Relaxed structures from a DFT study of SiMe2Cl2 adsorbed on amorphous HfO2 with 6.7 OH per nm²

They can include metastable forms and reference structures, such as a clean host or a free molecule. Learned potentials proposed many of the starting structures, and made any amorphous part.

A slab (C2Cl2H20Hf28O63Si), relaxed in r2SCAN+rVV10 with the first 49 atoms held:
116
Lattice="11.0452 0 0 -0.3012 10.8186 0 0 0 34" pbc="T T F"
H 3.936 6.808 5
O 4.146 7.473 5.655
H 0.503 1.544 6.021
H 2.618 3.776 6.006
O 1.034 0.885 6.479
O 1.971 3.436 6.627
H 6.892 8.544 6.691
O 1.544 9.102 6.869
O 9.528 8.735 7.066
Hf 3.057 7.979 7.209
H 4.377 10.627 7.22
O 2.018 6.307 7.3
O 4.565 9.685 7.311
O 6.901 8.257 7.61
Hf -0.088 9.996 7.559
O 10.165 4.413 7.75
Hf 2.333 1.742 7.914
O 4.261 1.958 7.916
Hf 1.026 4.792 7.981
H 6.879 6.044 7.958
O 9.872 0.572 8.287
O 6.962 5.309 8.578
O 7.571 2.533 8.751
Hf 8.725 8.243 8.782
O 1.72 0.124 8.932
Hf 5.617 9.168 9.042
O 1.548 3.061 9.13
Hf 8.717 4.309 9.109
O 3.958 7.954 9.117
Hf 5.618 2.347 9.356
O 9.403 6.454 9.389
O 10.53 9.066 9.431
O 5.564 0.263 9.567
Hf 8.797 1.012 9.78
O 7.66 9.826 9.836
O 0.983 5.385 9.872
O 5.046 4.194 9.951
O 6.887 7.56 9.973
O 9.74 2.813 10.215
Hf 6.206 5.764 10.69
O 1.466 8.172 10.661
Hf 0.733 10.249 10.7
Hf -0.152 6.857 10.828
Hf 0.517 3.438 10.92
O 7.726 4.499 10.956
O 4.279 2.079 11.061
O 6.846 1.814 11.203
Hf 3.387 7.977 11.179
O 5.192 9.052 11.168
O 9.959 0.174 11.267
O 0.979 1.497 11.333
O 4.161 6.122 11.358
Hf 5.16 0.297 11.636
O 10.252 5.05 11.584
O 2.786 10.193 11.554
Hf 7.389 8.709 11.74
Hf 4.022 3.939 11.819
O 9.431 8.085 11.796
O 2.058 4.022 12.212
O 6.738 6.914 12.468
O 6.701 10.475 12.479
Hf 7.449 3.152 12.592
O 5.778 4.315 12.609
O 0.442 9.901 12.718
O 0.431 6.808 12.946
Hf 10.77 1.072 12.989
O -0.044 3.194 13.204
O 8.855 1.758 13.259
O 3.059 8.132 13.254
O 4.484 0.065 13.541
Hf 10.158 5.124 13.55
Hf 10.149 8.611 13.748
Hf 2.254 10.13 13.749
O 3.837 2.75 13.831
O 8.257 4.711 13.806
O 7.963 8.795 13.804
O 1.615 1.2 13.968
O 6.539 1.906 14.031
H 5.686 4.956 14.024
Hf 7.901 0.162 14.14
Hf 1.884 3.25 14.176
O 3.158 5.219 14.3
Hf 7.393 6.757 14.39
Hf 1.967 6.898 14.354
O 9.623 10.53 14.371
O 9.453 6.839 14.596
O 5.799 5.433 14.903
O 1.002 8.664 14.857
Hf 4.866 1.45 14.968
O 0.652 5.11 14.981
O 3.368 0.026 15.698
O 6.503 0.011 15.682
H 0.437 5.017 15.917
O 6.697 7.826 15.897
H 6.095 9.913 16.001
Hf 4.164 4.973 16.11
Cl 10.942 2.381 16.2
O 2.513 3.498 16.201
O 2.754 6.643 16.306
H 2.726 0.165 16.401
O 5.139 3.038 16.39
H 6.182 7.314 16.563
H 6.03 3.144 16.743
H 2.828 7.286 17.014
O 5.3 6.1 17.339
Si 1.634 3.255 17.584
H 0.811 5.575 17.895
H 10.478 4.436 17.95
H 1.258 0.859 18.167
C 0.476 4.586 18.223
H 5.106 6.136 18.277
H 2.955 1.374 18.421
C 1.906 1.665 18.51
Cl 3.389 4.337 18.712
H 0.554 4.603 19.312
H 1.72 1.831 19.573

A slab (C2Cl2H20Hf28O63Si), relaxed in r2SCAN+rVV10 with the first 49 atoms held:
116
Lattice="11.0452 0 0 -0.3012 10.8186 0 0 0 34" pbc="T T F"
H 3.936 6.808 5
O 4.146 7.473 5.655
H 0.503 1.544 6.021
H 2.618 3.776 6.006
O 1.034 0.885 6.479
O 1.971 3.436 6.627
H 6.892 8.544 6.691
O 1.544 9.102 6.869
O 9.528 8.735 7.066
Hf 3.057 7.979 7.209
H 4.377 10.627 7.22
O 2.018 6.307 7.3
O 4.565 9.685 7.311
O 6.901 8.257 7.61
Hf -0.088 9.996 7.559
O 10.165 4.413 7.75
Hf 2.333 1.742 7.914
O 4.261 1.958 7.916
Hf 1.026 4.792 7.981
H 6.879 6.044 7.958
O 9.872 0.572 8.287
O 6.962 5.309 8.578
O 7.571 2.533 8.751
Hf 8.725 8.243 8.782
O 1.72 0.124 8.932
Hf 5.617 9.168 9.042
O 1.548 3.061 9.13
Hf 8.717 4.309 9.109
O 3.958 7.954 9.117
Hf 5.618 2.347 9.356
O 9.403 6.454 9.389
O 10.53 9.066 9.431
O 5.564 0.263 9.567
Hf 8.797 1.012 9.78
O 7.66 9.826 9.836
O 0.983 5.385 9.872
O 5.046 4.194 9.951
O 6.887 7.56 9.973
O 9.74 2.813 10.215
Hf 6.206 5.764 10.69
O 1.466 8.172 10.661
Hf 0.733 10.249 10.7
Hf -0.152 6.857 10.828
Hf 0.517 3.438 10.92
O 7.726 4.499 10.956
O 4.279 2.079 11.061
O 6.846 1.814 11.203
Hf 3.387 7.977 11.179
O 5.192 9.052 11.168
O 9.973 0.157 11.249
O 0.986 1.481 11.342
O 4.173 6.113 11.329
O 2.798 10.172 11.548
Hf 5.168 0.303 11.636
O 10.299 5.038 11.598
Hf 4.023 4.003 11.762
O 9.403 8.089 11.789
Hf 7.379 8.703 11.752
O 2.087 3.871 12.165
O 6.733 6.887 12.47
O 6.69 10.459 12.511
Hf 7.481 3.125 12.61
O 5.768 4.24 12.608
O 0.453 9.901 12.726
O 0.39 6.87 12.92
Hf 10.791 1.061 12.983
O 8.858 1.712 13.212
O -0.075 3.152 13.234
O 3.016 8.109 13.245
O 4.416 0.18 13.516
Hf 10.225 5.147 13.584
Hf 10.157 8.585 13.741
Hf 2.254 10.086 13.748
O 8.28 4.695 13.806
O 7.947 8.762 13.845
H 5.791 4.867 13.921
O 3.199 5.198 14.022
O 1.566 1.222 14.078
O 6.567 1.87 14.1
Hf 7.925 0.15 14.167
Hf 1.859 3.328 14.167
O 3.892 2.857 14.321
Hf 7.419 6.69 14.377
Hf 1.929 6.801 14.381
O 9.643 10.511 14.392
O 9.46 6.834 14.624
O 0.746 5.049 14.824
O 5.876 5.31 14.84
O 0.986 8.621 14.866
Hf 4.932 1.32 15.09
O 6.185 10.643 15.666
O 3.125 10.665 15.7
Hf 4.19 4.667 15.806
H 6.074 9.702 15.907
O 6.641 7.639 15.962
O 2.96 6.458 16.171
O 2.347 3.583 16.26
H 0.287 10.71 16.382
Cl 8.903 1.957 16.47
H 6.065 7.124 16.549
H 2.526 10.713 16.451
O 5.074 2.807 16.611
H 1.681 4.164 16.649
H 3.174 6.914 16.988
H 8.565 9.344 16.955
H 1.062 1.39 17.222
C 0.549 0.432 17.332
H 5.693 2.848 17.342
O 4.916 5.544 17.483
Si 9.83 0.638 17.811
C 8.559 9.893 17.9
H 5.591 5.182 18.059
H 0.751 10.66 18.104
H 7.52 10.084 18.168
H 8.999 9.248 18.664
Cl 9.716 1.595 19.633

A slab (C2Cl2H20Hf28O63Si), relaxed in r2SCAN+rVV10 with the first 49 atoms held:
116
Lattice="11.0452 0 0 -0.3012 10.8186 0 0 0 34" pbc="T T F"
H 3.936 6.808 5
O 4.146 7.473 5.655
H 0.503 1.544 6.021
H 2.618 3.776 6.006
O 1.034 0.885 6.479
O 1.971 3.436 6.627
H 6.892 8.544 6.691
O 1.544 9.102 6.869
O 9.528 8.735 7.066
Hf 3.057 7.979 7.209
H 4.377 10.627 7.22
O 2.018 6.307 7.3
O 4.565 9.685 7.311
O 6.901 8.257 7.61
Hf -0.088 9.996 7.559
O 10.165 4.413 7.75
Hf 2.333 1.742 7.914
O 4.261 1.958 7.916
Hf 1.026 4.792 7.981
H 6.879 6.044 7.958
O 9.872 0.572 8.287
O 6.962 5.309 8.578
O 7.571 2.533 8.751
Hf 8.725 8.243 8.782
O 1.72 0.124 8.932
Hf 5.617 9.168 9.042
O 1.548 3.061 9.13
Hf 8.717 4.309 9.109
O 3.958 7.954 9.117
Hf 5.618 2.347 9.356
O 9.403 6.454 9.389
O 10.53 9.066 9.431
O 5.564 0.263 9.567
Hf 8.797 1.012 9.78
O 7.66 9.826 9.836
O 0.983 5.385 9.872
O 5.046 4.194 9.951
O 6.887 7.56 9.973
O 9.74 2.813 10.215
Hf 6.206 5.764 10.69
O 1.466 8.172 10.661
Hf 0.733 10.249 10.7
Hf -0.152 6.857 10.828
Hf 0.517 3.438 10.92
O 7.726 4.499 10.956
O 4.279 2.079 11.061
O 6.846 1.814 11.203
Hf 3.387 7.977 11.179
O 5.192 9.052 11.168
O 9.965 0.159 11.255
O 0.981 1.479 11.338
O 4.174 6.112 11.33
O 2.799 10.176 11.549
Hf 5.152 0.299 11.636
O 10.296 5.035 11.593
Hf 7.385 8.701 11.743
Hf 4.025 4.005 11.768
O 9.408 8.09 11.788
O 2.088 3.866 12.163
O 6.738 6.885 12.469
O 6.689 10.46 12.49
Hf 7.48 3.126 12.606
O 5.771 4.244 12.615
O 0.454 9.904 12.728
O 0.393 6.866 12.918
Hf 10.792 1.062 12.986
O 8.859 1.72 13.232
O -0.074 3.154 13.241
O 3.017 8.106 13.241
O 4.43 0.155 13.531
Hf 10.225 5.154 13.577
Hf 10.162 8.597 13.749
O 8.284 4.691 13.816
O 7.947 8.768 13.829
Hf 2.25 10.084 13.763
H 5.796 4.869 13.939
O 3.196 5.186 14.022
Hf 7.918 0.133 14.141
O 1.571 1.225 14.071
O 6.568 1.869 14.096
Hf 1.863 3.33 14.172
O 3.901 2.852 14.32
Hf 7.411 6.705 14.376
Hf 1.936 6.796 14.38
O 9.634 10.521 14.39
O 9.456 6.843 14.613
O 0.736 5.048 14.834
O 5.88 5.313 14.857
O 0.991 8.615 14.86
Hf 4.933 1.317 15.098
O 3.116 10.675 15.709
O 6.243 10.688 15.699
Hf 4.191 4.651 15.822
H 8.128 2.443 15.884
H 9.889 2.615 15.861
O 6.593 7.703 15.912
H 6.15 9.752 15.969
O 2.985 6.463 16.159
O 2.359 3.564 16.255
C 9.034 2.361 16.493
H 6.033 7.208 16.528
H 2.523 10.72 16.464
O 5.096 2.799 16.606
H 1.691 4.083 16.718
H 9.256 5.703 16.771
H 9.162 1.339 16.856
H 7.528 5.257 16.877
H 3.152 6.897 16.999
H 5.604 2.807 17.424
C 8.483 5.274 17.414
O 4.886 5.482 17.525
Si 8.896 3.549 17.895
H 5.452 5.062 18.175
H 8.366 5.921 18.285
Cl 10.64 3.515 18.983
Cl 7.36 2.883 19.136

A slab (C2Cl2H20Hf28O63Si), relaxed in r2SCAN+rVV10 with the first 49 atoms held:
116
Lattice="11.0452 0 0 -0.3012 10.8186 0 0 0 34" pbc="T T F"
H 3.936 6.808 5
O 4.146 7.473 5.655
H 0.503 1.544 6.021
H 2.618 3.776 6.006
O 1.034 0.885 6.479
O 1.971 3.436 6.627
H 6.892 8.544 6.691
O 1.544 9.102 6.869
O 9.528 8.735 7.066
Hf 3.057 7.979 7.209
H 4.377 10.627 7.22
O 2.018 6.307 7.3
O 4.565 9.685 7.311
O 6.901 8.257 7.61
Hf -0.088 9.996 7.559
O 10.165 4.413 7.75
Hf 2.333 1.742 7.914
O 4.261 1.958 7.916
Hf 1.026 4.792 7.981
H 6.879 6.044 7.958
O 9.872 0.572 8.287
O 6.962 5.309 8.578
O 7.571 2.533 8.751
Hf 8.725 8.243 8.782
O 1.72 0.124 8.932
Hf 5.617 9.168 9.042
O 1.548 3.061 9.13
Hf 8.717 4.309 9.109
O 3.958 7.954 9.117
Hf 5.618 2.347 9.356
O 9.403 6.454 9.389
O 10.53 9.066 9.431
O 5.564 0.263 9.567
Hf 8.797 1.012 9.78
O 7.66 9.826 9.836
O 0.983 5.385 9.872
O 5.046 4.194 9.951
O 6.887 7.56 9.973
O 9.74 2.813 10.215
Hf 6.206 5.764 10.69
O 1.466 8.172 10.661
Hf 0.733 10.249 10.7
Hf -0.152 6.857 10.828
Hf 0.517 3.438 10.92
O 7.726 4.499 10.956
O 4.279 2.079 11.061
O 6.846 1.814 11.203
Hf 3.387 7.977 11.179
O 5.192 9.052 11.168
O 9.962 0.186 11.264
O 0.998 1.492 11.352
O 4.189 6.136 11.355
Hf 5.175 0.308 11.649
O 10.287 5.047 11.593
O 2.787 10.196 11.57
Hf 4.037 3.95 11.816
O 9.412 8.126 11.811
Hf 7.387 8.676 11.761
O 2.067 4.019 12.134
O 6.833 6.848 12.482
O 6.725 10.455 12.481
Hf 7.459 3.164 12.579
O 5.793 4.352 12.62
O 0.443 9.924 12.73
O 0.406 6.861 12.91
Hf 10.772 1.077 12.989
O -0.059 3.164 13.185
O 2.998 8.114 13.25
O 8.847 1.778 13.311
O 4.493 0.044 13.558
Hf 10.257 5.152 13.581
O 3.846 2.784 13.773
O 8.289 4.745 13.764
Hf 10.155 8.633 13.753
Hf 2.253 10.096 13.757
O 6.468 1.873 13.918
H 5.641 5.153 13.882
O 7.885 8.729 13.912
Hf 7.869 0.189 14.146
O 1.527 1.238 14.085
Hf 1.866 3.344 14.086
O 3.18 5.223 14.125
Hf 7.52 6.628 14.402
Hf 1.901 6.826 14.376
O 9.578 10.533 14.378
O 9.537 6.858 14.594
O 0.764 5.006 14.84
O 5.74 5.622 14.794
Hf 4.811 1.496 14.945
O 0.973 8.655 14.856
O 3.369 0.033 15.693
O 6.53 0.156 15.745
Hf 4.187 4.905 15.903
O 2.708 3.33 16.098
O 2.936 6.65 16.186
H 6.621 8.632 16.151
O 5.349 3.122 16.256
O 6.958 7.733 16.284
H 2.705 0.211 16.365
H 6.289 3.328 16.363
H 6.396 10.675 16.657
Cl 8.03 5.274 16.806
H 2.138 3.387 16.871
H 2.966 7.069 17.049
H 9.878 8.682 17.027
H 10.2 6.964 17.334
C 9.65 7.836 17.68
O 4.481 5.457 17.793
Si 7.815 7.562 17.767
H 5.126 4.965 18.308
Cl 7.319 9.689 18.322
H 9.992 8.113 18.681
H 5.931 6.902 19.168
C 7.015 6.852 19.281
H 7.307 5.818 19.452
H 7.291 7.462 20.142

A slab (C2Cl2H20Hf28O63Si), relaxed in r2SCAN+rVV10 with the first 49 atoms held:
116
Lattice="11.0452 0 0 -0.3012 10.8186 0 0 0 34" pbc="T T F"
H 3.936 6.808 5
O 4.146 7.473 5.655
H 0.503 1.544 6.021
H 2.618 3.776 6.006
O 1.034 0.885 6.479
O 1.971 3.436 6.627
H 6.892 8.544 6.691
O 1.544 9.102 6.869
O 9.528 8.735 7.066
Hf 3.057 7.979 7.209
H 4.377 10.627 7.22
O 2.018 6.307 7.3
O 4.565 9.685 7.311
O 6.901 8.257 7.61
Hf -0.088 9.996 7.559
O 10.165 4.413 7.75
Hf 2.333 1.742 7.914
O 4.261 1.958 7.916
Hf 1.026 4.792 7.981
H 6.879 6.044 7.958
O 9.872 0.572 8.287
O 6.962 5.309 8.578
O 7.571 2.533 8.751
Hf 8.725 8.243 8.782
O 1.72 0.124 8.932
Hf 5.617 9.168 9.042
O 1.548 3.061 9.13
Hf 8.717 4.309 9.109
O 3.958 7.954 9.117
Hf 5.618 2.347 9.356
O 9.403 6.454 9.389
O 10.53 9.066 9.431
O 5.564 0.263 9.567
Hf 8.797 1.012 9.78
O 7.66 9.826 9.836
O 0.983 5.385 9.872
O 5.046 4.194 9.951
O 6.887 7.56 9.973
O 9.74 2.813 10.215
Hf 6.206 5.764 10.69
O 1.466 8.172 10.661
Hf 0.733 10.249 10.7
Hf -0.152 6.857 10.828
Hf 0.517 3.438 10.92
O 7.726 4.499 10.956
O 4.279 2.079 11.061
O 6.846 1.814 11.203
Hf 3.387 7.977 11.179
O 5.192 9.052 11.168
O 9.939 0.161 11.245
O 0.993 1.473 11.317
O 4.152 6.126 11.38
O 2.793 10.182 11.527
Hf 5.187 0.305 11.63
O 10.325 5.11 11.69
Hf 4.031 3.927 11.782
O 9.459 8.075 11.829
Hf 7.408 8.727 11.753
O 2.083 3.996 12.182
O 5.804 4.377 12.542
O 6.752 6.934 12.458
O 6.671 10.47 12.536
Hf 7.456 3.161 12.6
O 0.417 9.914 12.692
Hf 10.728 1.052 12.946
O -0.051 3.152 13.065
O 8.829 1.756 13.222
O 0.463 6.822 13.241
O 3.042 8.204 13.305
O 4.374 0.357 13.466
Hf 10.205 5.143 13.697
Hf 2.251 10.185 13.683
O 8.287 4.734 13.783
Hf 10.157 8.621 13.797
O 7.965 8.804 13.825
O 3.902 3.095 13.854
H 5.764 4.934 13.868
O 1.537 1.21 14.031
O 6.505 1.973 14.046
Hf 1.795 3.224 14.108
Hf 7.862 0.23 14.191
Hf 7.37 6.803 14.379
O 9.59 10.559 14.356
O 2.441 5.151 14.64
O 9.405 6.856 14.662
Hf 1.988 7.167 14.688
O 5.768 5.426 14.776
O 0.979 8.922 14.872
Hf 4.769 1.554 15.032
O 0.034 4.074 15.343
O 3.147 10.742 15.638
O 6.366 0.078 15.653
Hf 4.111 4.766 15.782
O 6.441 7.829 15.796
O 3.765 6.945 15.93
O 2.922 2.84 16.013
H 5.527 7.555 15.988
H 5.892 9.991 15.966
H 6.389 3.272 16.235
O 5.443 3.107 16.325
H 2.542 10.695 16.385
H 8.172 4.898 16.506
Cl 9.22 1.986 16.57
Si 10.339 3.794 16.776
H 2.521 2.721 16.88
Cl 0.911 6.764 16.93
H 3.51 7.064 16.857
C 9 4.996 17.215
H 9.353 6.026 17.228
O 3.953 5.039 17.723
H 0.888 2.383 18.017
C 0.499 3.4 18.128
H 1.311 4.131 18.148
H 8.609 4.738 18.203
H 4.343 4.422 18.344
H -0.009 3.432 19.094

A slab (C2Cl2H20Hf28O63Si), relaxed in r2SCAN+rVV10 with the first 49 atoms held:
116
Lattice="11.0452 0 0 -0.3012 10.8186 0 0 0 34" pbc="T T F"
H 3.936 6.808 5
O 4.146 7.473 5.655
H 0.503 1.544 6.021
H 2.618 3.776 6.006
O 1.034 0.885 6.479
O 1.971 3.436 6.627
H 6.892 8.544 6.691
O 1.544 9.102 6.869
O 9.528 8.735 7.066
Hf 3.057 7.979 7.209
H 4.377 10.627 7.22
O 2.018 6.307 7.3
O 4.565 9.685 7.311
O 6.901 8.257 7.61
Hf -0.088 9.996 7.559
O 10.165 4.413 7.75
Hf 2.333 1.742 7.914
O 4.261 1.958 7.916
Hf 1.026 4.792 7.981
H 6.879 6.044 7.958
O 9.872 0.572 8.287
O 6.962 5.309 8.578
O 7.571 2.533 8.751
Hf 8.725 8.243 8.782
O 1.72 0.124 8.932
Hf 5.617 9.168 9.042
O 1.548 3.061 9.13
Hf 8.717 4.309 9.109
O 3.958 7.954 9.117
Hf 5.618 2.347 9.356
O 9.403 6.454 9.389
O 10.53 9.066 9.431
O 5.564 0.263 9.567
Hf 8.797 1.012 9.78
O 7.66 9.826 9.836
O 0.983 5.385 9.872
O 5.046 4.194 9.951
O 6.887 7.56 9.973
O 9.74 2.813 10.215
Hf 6.206 5.764 10.69
O 1.466 8.172 10.661
Hf 0.733 10.249 10.7
Hf -0.152 6.857 10.828
Hf 0.517 3.438 10.92
O 7.726 4.499 10.956
O 4.279 2.079 11.061
O 6.846 1.814 11.203
Hf 3.387 7.977 11.179
O 5.192 9.052 11.168
O 9.964 0.185 11.263
O 1 1.498 11.361
O 4.179 6.142 11.359
O 10.287 5.048 11.609
O 2.784 10.191 11.573
Hf 5.142 0.309 11.654
Hf 7.386 8.709 11.745
Hf 4.035 3.943 11.8
O 9.408 8.111 11.822
O 2.058 4.104 12.159
O 6.792 6.878 12.434
O 6.699 10.471 12.494
Hf 7.425 3.165 12.595
O 5.786 4.379 12.607
O 0.434 9.909 12.736
O 0.408 6.858 12.938
Hf 10.756 1.067 13
O -0.047 3.153 13.2
O 8.828 1.776 13.316
O 3.005 8.095 13.251
O 4.458 0.1 13.562
O 3.831 2.751 13.58
Hf 10.284 5.15 13.599
O 8.293 4.742 13.827
Hf 10.153 8.618 13.77
Hf 2.251 10.096 13.764
O 7.872 8.722 13.893
O 6.464 1.932 13.999
H 5.551 5.213 14.032
O 1.528 1.207 14.084
Hf 1.907 3.321 14.078
Hf 7.818 0.209 14.163
Hf 7.492 6.644 14.295
O 3.241 5.161 14.373
Hf 1.943 6.821 14.407
O 9.549 10.524 14.376
O 9.51 6.842 14.637
O 0.802 4.99 14.846
O 5.756 5.673 14.897
O 0.976 8.625 14.873
Hf 4.702 1.59 14.959
O 6.419 0.17 15.733
O 3.082 10.8 15.705
O 2.996 2.946 15.924
H 6.367 3.412 16.107
O 5.427 3.228 16.205
Hf 4.159 4.966 16.17
O 3.038 6.849 16.202
H 5.878 10.176 16.192
O 7.101 7.376 16.309
H 2.714 0.136 16.379
H 2.6 2.862 16.805
H 6.401 6.802 16.822
H 7.808 7.544 16.944
H 2.89 7.351 17.006
O 5.462 5.921 17.519
Cl 2.808 4.556 18.273
H 6.74 3.537 19.061
Si 5.819 5.812 19.107
Cl 7.748 6.681 19.279
H 5.09 3.546 19.704
C 6.042 4.077 19.705
H 4.728 7.902 19.79
H 3.719 6.497 20.181
C 4.74 6.878 20.168
H 6.448 4.075 20.718
H 5.118 6.906 21.191

A slab (C2Cl2H20Hf28O63Si), relaxed in r2SCAN+rVV10 with the first 49 atoms held:
116
Lattice="11.0452 0 0 -0.3012 10.8186 0 0 0 34" pbc="T T F"
H 3.936 6.808 5
O 4.146 7.473 5.655
H 0.503 1.544 6.021
H 2.618 3.776 6.006
O 1.034 0.885 6.479
O 1.971 3.436 6.627
H 6.892 8.544 6.691
O 1.544 9.102 6.869
O 9.528 8.735 7.066
Hf 3.057 7.979 7.209
H 4.377 10.627 7.22
O 2.018 6.307 7.3
O 4.565 9.685 7.311
O 6.901 8.257 7.61
Hf -0.088 9.996 7.559
O 10.165 4.413 7.75
Hf 2.333 1.742 7.914
O 4.261 1.958 7.916
Hf 1.026 4.792 7.981
H 6.879 6.044 7.958
O 9.872 0.572 8.287
O 6.962 5.309 8.578
O 7.571 2.533 8.751
Hf 8.725 8.243 8.782
O 1.72 0.124 8.932
Hf 5.617 9.168 9.042
O 1.548 3.061 9.13
Hf 8.717 4.309 9.109
O 3.958 7.954 9.117
Hf 5.618 2.347 9.356
O 9.403 6.454 9.389
O 10.53 9.066 9.431
O 5.564 0.263 9.567
Hf 8.797 1.012 9.78
O 7.66 9.826 9.836
O 0.983 5.385 9.872
O 5.046 4.194 9.951
O 6.887 7.56 9.973
O 9.74 2.813 10.215
Hf 6.206 5.764 10.69
O 1.466 8.172 10.661
Hf 0.733 10.249 10.7
Hf -0.152 6.857 10.828
Hf 0.517 3.438 10.92
O 7.726 4.499 10.956
O 4.279 2.079 11.061
O 6.846 1.814 11.203
Hf 3.387 7.977 11.179
O 5.192 9.052 11.168
O 9.953 0.166 11.262
O 0.974 1.473 11.338
O 4.169 6.115 11.325
O 2.801 10.174 11.545
Hf 5.151 0.301 11.634
O 10.291 5.034 11.58
Hf 4.018 4.008 11.761
O 9.399 8.108 11.82
Hf 7.369 8.668 11.77
O 2.083 3.848 12.162
O 6.768 6.85 12.452
O 6.678 10.434 12.532
Hf 7.464 3.116 12.611
O 5.766 4.254 12.606
O 0.455 9.913 12.734
O 0.429 6.855 12.878
Hf 10.768 1.056 12.983
O -0.086 3.142 13.216
O 8.839 1.717 13.28
O 3.039 8.137 13.255
O 4.382 0.284 13.498
Hf 10.264 5.139 13.56
O 8.293 4.716 13.798
H 5.719 5.039 13.816
Hf 10.172 8.609 13.756
Hf 2.261 10.115 13.771
O 3.214 5.22 13.942
O 7.875 8.693 13.94
O 1.561 1.226 14.071
O 6.546 1.869 14.089
Hf 7.871 0.136 14.183
Hf 1.851 3.305 14.159
O 3.891 2.915 14.305
Hf 7.532 6.61 14.39
Hf 1.933 6.818 14.359
O 9.588 10.504 14.369
O 9.554 6.824 14.564
O 5.802 5.482 14.743
O 0.787 5.044 14.778
O 0.989 8.614 14.846
Hf 4.905 1.363 15.123
Hf 4.154 4.728 15.691
O 3.139 10.716 15.707
O 6.201 10.799 15.775
O 2.37 3.648 16.232
O 2.97 6.456 16.163
H 5.926 10.008 16.286
O 7.439 6.763 16.427
H 3.265 10.089 16.443
O 5.109 2.963 16.537
H 1.687 4.191 16.646
H 3.338 7.208 16.689
H 10.224 8.572 16.679
H 6.165 5.974 17.009
H 8.747 9.447 17.155
H 5.633 3.044 17.337
O 5.276 5.653 17.366
C 9.43 8.636 17.426
Cl 4.582 8.64 17.506
Cl 9.882 5.481 17.644
Si 8.493 7.05 17.642
H 4.918 6.508 17.702
H 9.91 8.914 18.367
C 7.619 6.982 19.271
H 6.839 7.747 19.308
H 7.15 6.011 19.436
H 8.321 7.16 20.088

A slab (H14Hf28O63), relaxed in r2SCAN+rVV10 with the first 49 atoms held:
105
Lattice="11.0452 0 0 -0.3012 10.8186 0 0 0 30" pbc="T T F"
H 3.936 6.808 5
O 4.146 7.473 5.655
H 0.503 1.544 6.021
H 2.618 3.776 6.006
O 1.034 0.885 6.479
O 1.971 3.436 6.627
H 6.892 8.544 6.691
O 1.544 9.102 6.869
O 9.528 8.735 7.066
Hf 3.057 7.979 7.209
H 4.377 10.627 7.22
O 2.018 6.307 7.3
O 4.565 9.685 7.311
O 6.901 8.257 7.61
Hf -0.088 9.996 7.559
O 10.165 4.413 7.75
Hf 2.333 1.742 7.914
O 4.261 1.958 7.916
Hf 1.026 4.792 7.981
H 6.879 6.044 7.958
O 9.872 0.572 8.287
O 6.962 5.309 8.578
O 7.571 2.533 8.751
Hf 8.725 8.243 8.782
O 1.72 0.124 8.932
Hf 5.617 9.168 9.042
O 1.548 3.061 9.13
Hf 8.717 4.309 9.109
O 3.958 7.954 9.117
Hf 5.618 2.347 9.356
O 9.403 6.454 9.389
O 10.53 9.066 9.431
O 5.564 0.263 9.567
Hf 8.797 1.012 9.78
O 7.66 9.826 9.836
O 0.983 5.385 9.872
O 5.046 4.194 9.951
O 6.887 7.56 9.973
O 9.74 2.813 10.215
Hf 6.206 5.764 10.69
O 1.466 8.172 10.661
Hf 0.733 10.249 10.7
Hf -0.152 6.857 10.828
Hf 0.517 3.438 10.92
O 7.726 4.499 10.956
O 4.279 2.079 11.061
O 6.846 1.814 11.203
Hf 3.387 7.977 11.179
O 5.192 9.052 11.168
O 9.955 0.182 11.272
O 4.157 6.144 11.343
O 0.98 1.499 11.367
O 10.268 5.041 11.618
O 2.777 10.201 11.573
Hf 5.144 0.313 11.661
Hf 4.009 3.951 11.782
O 9.44 8.09 11.834
Hf 7.383 8.7 11.755
O 2.039 4.018 12.143
O 6.761 6.909 12.468
O 6.691 10.466 12.496
Hf 7.421 3.153 12.595
O 5.785 4.378 12.56
O 0.432 9.914 12.734
Hf 10.752 1.075 13.001
O 0.466 6.771 12.966
O 8.836 1.777 13.292
O -0.033 3.178 13.31
O 3.073 8.149 13.273
O 3.887 2.743 13.547
O 4.461 0.116 13.57
Hf 10.205 5.109 13.592
O 8.282 4.723 13.836
Hf 10.145 8.637 13.78
Hf 2.258 10.148 13.767
H 5.689 5.054 13.874
O 7.924 8.77 13.871
O 6.476 1.93 13.998
O 1.564 1.197 14.064
Hf 1.994 3.248 14.122
Hf 7.824 0.207 14.162
O 3.113 5.2 14.151
Hf 1.986 6.912 14.346
Hf 7.453 6.741 14.409
O 9.575 10.55 14.391
O 9.516 6.838 14.619
O 5.771 5.503 14.79
O 0.994 8.664 14.863
Hf 4.709 1.601 15
O 0.684 4.948 15.088
O 3.367 0.035 15.717
O 6.429 0.147 15.717
O 3.041 3.105 15.895
Hf 4.187 4.822 15.91
H 0.599 5.029 16.042
H 6.459 3.323 16.054
O 6.878 7.528 16.132
O 5.529 3.148 16.232
O 2.816 6.521 16.247
H 5.954 10.123 16.158
H 2.693 0.265 16.366
H 6.256 7.087 16.727
H 2.96 7.029 17.05
O 4.808 5.645 17.638
H 5.368 5.145 18.236
